Relaxed point defects in ZnS (P63mc)

Each is one defect in a periodic cell, named by the atoms that it adds and removes. Nearby atoms may have rearranged, and its site needn't be the most stable one. Unless it was free, the lattice is the bulk crystal's, which may come from another functional.

One interstitial Au atom (AuS28Zn28, charge +3), relaxed in r2SCAN:
57
Lattice="-7.6173 -6.5968 0 -9.5216 3.2984 0 0 0 -12.4649" pbc="T T T"
Zn -11.438 0.016 -12.461
Zn -7.624 0.041 -12.455
Zn -9.475 -3.255 -12.445
Au -15.224 -3.117 -11.273
S -3.82 -0.047 -10.153
S -9.52 -3.31 -10.134
S -5.705 -3.323 -10.135
S -7.63 -0.054 -10.13
S -11.421 -0.043 -10.146
S -0.161 -0.002 -10.065
S -13.176 -3.314 -10.044
Zn -11.289 -4.533 -9.267
Zn -7.634 -4.37 -9.299
Zn -2.038 -1.235 -9.283
Zn -13.314 -1.087 -9.289
Zn -9.541 -1.135 -9.317
Zn -5.721 -1.137 -9.323
Zn -7.631 1.991 -9.133
S -11.396 -4.406 -6.982
S -7.613 -4.369 -6.995
S -13.34 -1.08 -6.986
S -9.526 -1.086 -7.009
S -5.726 -1.082 -7.018
S -1.929 -1.103 -6.996
S -7.612 2.215 -6.91
Zn -7.66 -6.562 -6.245
Zn -13.281 -3.271 -6.227
Zn -9.509 -3.27 -6.211
Zn -5.715 -3.262 -6.214
Zn -11.43 0.007 -6.215
Zn -7.629 -0.017 -6.194
Zn -3.827 0.001 -6.211
S -13.3 -3.313 -3.903
S -9.499 -3.292 -3.902
S -5.711 -3.289 -3.897
S -11.432 0.014 -3.909
S -7.627 -0.006 -3.883
S -3.805 -0.011 -3.903
S -0.031 -0.011 -3.924
Zn -15.241 -2.216 -3.309
Zn -9.542 -5.479 -3.161
Zn -11.4 -2.176 -3.183
Zn -9.532 1.097 -3.152
Zn -5.712 1.082 -3.161
Zn -7.615 -2.195 -3.103
Zn -3.806 -2.196 -3.121
S -15.231 -2.066 -0.935
S -9.615 -5.417 -0.824
S -7.612 -2.153 -0.774
S -3.781 -2.178 -0.789
S -11.329 -2.139 -0.849
S -9.536 1.086 -0.806
S -5.717 1.092 -0.818
Zn -13.066 -3.341 -0.156
Zn -0.284 -0.058 -0.127
Zn -5.702 -3.196 -0.004
Zn -3.837 0 -0.013

One interstitial Au atom (AuS28Zn28, charge +1), loosely relaxed in r2SCAN:
57
Lattice="-7.6173 -6.5968 0 -9.5216 3.2984 0 0 0 -12.4649" pbc="T T T"
S -5.307 -3.069 -10.281
S -9.541 2.91 -10.271
Au -6.566 -4.97 -10.213
S -9.709 -3.17 -10.179
S -7.545 -0.079 -10.155
S -11.35 0.035 -10.151
S -13.361 -3.305 -10.149
S -3.775 0.069 -10.142
Zn -11.503 -4.375 -9.319
Zn -13.166 -1.12 -9.331
Zn -2.003 -1.119 -9.294
Zn -9.488 -0.992 -9.319
Zn -5.645 -1 -9.288
Zn -7.566 2.079 -9.325
Zn -8.244 -4.004 -8.795
S -11.415 -4.374 -6.999
S -13.314 -1.096 -7.023
S -9.494 -1.085 -6.998
S -5.69 -1.075 -6.998
S -1.915 -1.093 -6.994
S -7.599 2.206 -7.012
S -7.651 -4.352 -6.73
Zn -13.328 -3.289 -6.212
Zn -5.636 -3.25 -6.2
Zn -11.418 -0.001 -6.227
Zn -7.597 0.013 -6.206
Zn -3.797 0.03 -6.203
Zn -9.52 3.237 -6.215
Zn -9.612 -3.226 -6.068
S -13.3 -3.299 -3.898
S -5.663 -3.295 -3.884
S -11.391 -0.002 -3.92
S -7.569 -0.006 -3.899
S -3.768 0.033 -3.896
S -9.499 3.285 -3.902
S -9.515 -3.28 -3.79
Zn -15.207 -2.21 -3.157
Zn -3.747 -2.171 -3.169
Zn -9.481 1.069 -3.159
Zn -9.488 -5.506 -3.094
Zn -11.434 -2.175 -3.086
Zn -7.571 -2.198 -3.113
Zn -5.683 1.104 -3.113
S -3.675 -2.164 -0.856
S -9.465 -5.509 -0.762
S -15.174 -2.204 -0.818
S -11.383 -2.208 -0.769
S -7.545 -2.218 -0.777
S -9.448 1.019 -0.845
S -5.655 1.093 -0.784
Zn -5.575 -3.253 -0.151
Zn -9.45 -3.308 -0.067
Zn -9.474 3.217 -0.144
Zn -13.278 -3.313 -0.029
Zn -11.359 -0.007 -0.022
Zn -7.545 -0.015 -0.027
Zn -3.755 0.002 -0.015

One interstitial Au atom (AuS28Zn28, charge -1), loosely relaxed in r2SCAN:
57
Lattice="-7.6173 -6.5968 0 -9.5216 3.2984 0 0 0 -12.4649" pbc="T T T"
Zn -11.429 0.002 -12.455
Zn -7.606 -0.007 -12.454
Zn -9.53 -3.305 -12.447
S -0.065 -0.031 -10.26
S -13.279 -3.343 -10.238
S -5.701 -3.224 -10.24
S -3.805 0.009 -10.157
S -9.477 -3.299 -10.123
S -11.439 -0.016 -10.132
S -7.638 0.02 -10.132
Zn -11.399 -4.38 -9.395
Zn -5.722 -1.077 -9.396
Zn -1.905 -1.107 -9.394
Zn -7.574 -4.419 -9.301
Zn -13.36 -1.12 -9.325
Zn -9.527 -1.096 -9.331
Zn -7.632 2.227 -9.306
Au -15.241 -2.216 -7.899
S -11.53 -4.395 -7.058
S -5.624 -1.193 -7.062
S -1.855 -0.98 -7.056
S -9.538 -1.08 -6.998
S -7.897 -4.183 -6.851
S -13.049 -0.951 -6.885
S -7.626 1.834 -6.856
Zn -7.546 -6.531 -6.291
Zn -5.687 -3.378 -6.274
Zn -13.421 -3.301 -6.279
Zn -3.804 0.014 -6.28
Zn -11.244 0.211 -6.15
Zn -9.797 -3.196 -6.135
Zn -7.542 -0.305 -6.136
S -17.129 -3.293 -3.928
S -13.341 -3.298 -3.917
S -5.707 -3.31 -3.911
S -3.795 0.007 -3.944
S -9.585 -3.271 -3.829
S -7.6 -0.062 -3.827
S -11.377 0.055 -3.843
Zn -9.519 -5.498 -3.157
Zn -3.808 -2.188 -3.157
Zn -5.701 1.094 -3.158
Zn -7.623 -2.255 -3.095
Zn -15.237 -2.203 -3.134
Zn -11.474 -2.16 -3.105
Zn -9.468 1.12 -3.092
S -9.547 -5.485 -0.823
S -15.234 -2.196 -0.809
S -11.424 -2.191 -0.789
S -7.637 -2.212 -0.777
S -3.787 -2.188 -0.823
S -9.511 1.08 -0.772
S -5.714 1.082 -0.823
Zn -13.323 -3.314 -0.057
Zn -5.698 -3.279 -0.058
Zn -0.024 0.001 -0.073
Zn -3.81 0.004 -0.013

One interstitial Au atom (AuS28Zn28, atomic moments summing to 0.7 μB), relaxed in r2SCAN:
57
Lattice="-7.6173 -6.5968 0 -9.5216 3.2984 0 0 0 -12.4649" pbc="T T T"
S -13.298 -3.325 -10.211
S -5.71 -3.253 -10.209
S -3.803 0.007 -10.155
S -0.04 -0.019 -10.226
S -9.506 -3.294 -10.14
S -11.424 -0.002 -10.141
S -7.628 0.004 -10.142
Zn -11.411 -4.39 -9.395
Zn -7.619 -4.396 -9.355
Zn -13.325 -1.094 -9.363
Zn -9.522 -1.096 -9.356
Zn -5.712 -1.084 -9.399
Zn -1.906 -1.1 -9.391
Zn -7.624 2.192 -9.36
Au -15.24 -2.218 -7.88
S -11.491 -4.404 -7.053
S -5.66 -1.145 -7.06
S -9.523 -1.097 -7.019
S -1.884 -1.031 -7.048
S -7.809 -4.247 -6.905
S -13.134 -0.993 -6.92
S -7.635 1.953 -6.902
Zn -3.809 0.006 -6.256
Zn -7.621 -6.571 -6.227
Zn -13.354 -3.325 -6.213
Zn -5.691 -3.299 -6.215
Zn -9.735 -3.224 -6.152
Zn -7.573 -0.231 -6.155
Zn -11.267 0.145 -6.166
S -7.611 -6.592 -3.906
S -13.338 -3.296 -3.893
S -9.553 -3.288 -3.856
S -5.707 -3.303 -3.893
S -11.396 0.032 -3.867
S -7.61 -0.031 -3.855
S -3.797 0.008 -3.93
Zn -9.524 -5.503 -3.129
Zn -15.238 -2.198 -3.118
Zn -11.446 -2.178 -3.111
Zn -7.621 -2.228 -3.1
Zn -3.803 -2.186 -3.137
Zn -9.496 1.109 -3.095
Zn -5.701 1.094 -3.136
S -9.54 -5.487 -0.802
S -15.23 -2.193 -0.796
S -11.422 -2.194 -0.795
S -7.628 -2.204 -0.782
S -3.79 -2.191 -0.809
S -9.515 1.085 -0.775
S -5.714 1.088 -0.807
Zn -13.321 -3.307 -0.055
Zn -5.7 -3.281 -0.053
Zn -0.013 0.003 -0.067
Zn -9.523 -3.296 -0.005
Zn -11.428 -0.001 -0.006
Zn -7.61 -0.004 -0.005
Zn -3.81 0.002 -0.016

One interstitial Au atom (AuS28Zn28, charge +2, atomic moments summing to 0.8 μB), loosely relaxed in r2SCAN:
57
Lattice="-7.6173 -6.5968 0 -9.5216 3.2984 0 0 0 -12.4649" pbc="T T T"
Zn -11.44 0.019 -12.462
Zn -7.626 0.047 -12.455
Zn -9.474 -3.249 -12.446
Au -15.229 -3.103 -11.279
S -3.825 -0.047 -10.152
S -9.516 -3.309 -10.133
S -5.702 -3.32 -10.135
S -11.42 -0.044 -10.146
S -7.631 -0.047 -10.128
S -13.174 -3.32 -10.032
S -0.166 -0.004 -10.049
Zn -11.28 -4.532 -9.269
Zn -7.629 -4.365 -9.301
Zn -2.045 -1.237 -9.281
Zn -13.31 -1.088 -9.294
Zn -9.536 -1.131 -9.318
Zn -5.724 -1.132 -9.323
Zn -7.635 2.01 -9.142
S -11.393 -4.41 -6.983
S -7.611 -4.375 -6.993
S -13.339 -1.087 -6.99
S -9.526 -1.09 -7.008
S -5.724 -1.089 -7.015
S -1.929 -1.108 -6.993
S -7.612 2.208 -6.914
Zn -7.657 -6.574 -6.248
Zn -13.283 -3.286 -6.237
Zn -9.507 -3.278 -6.213
Zn -5.713 -3.274 -6.215
Zn -11.431 -0.003 -6.218
Zn -7.628 -0.025 -6.2
Zn -3.829 -0.006 -6.211
S -13.302 -3.314 -3.91
S -9.5 -3.291 -3.899
S -5.712 -3.286 -3.895
S -11.431 0.014 -3.907
S -7.628 -0.005 -3.886
S -3.806 -0.009 -3.899
S -0.028 -0.009 -3.925
Zn -15.238 -2.218 -3.313
Zn -9.539 -5.484 -3.164
Zn -11.405 -2.182 -3.185
Zn -9.53 1.095 -3.154
Zn -5.716 1.079 -3.163
Zn -7.616 -2.197 -3.105
Zn -3.806 -2.201 -3.126
S -15.228 -2.053 -0.944
S -9.617 -5.414 -0.82
S -3.782 -2.174 -0.79
S -11.332 -2.137 -0.846
S -7.613 -2.146 -0.773
S -9.54 1.092 -0.804
S -5.718 1.1 -0.815
Zn -13.061 -3.338 -0.132
Zn -0.286 -0.053 -0.11
Zn -5.702 -3.192 -0.009
Zn -3.838 0.003 -0.013
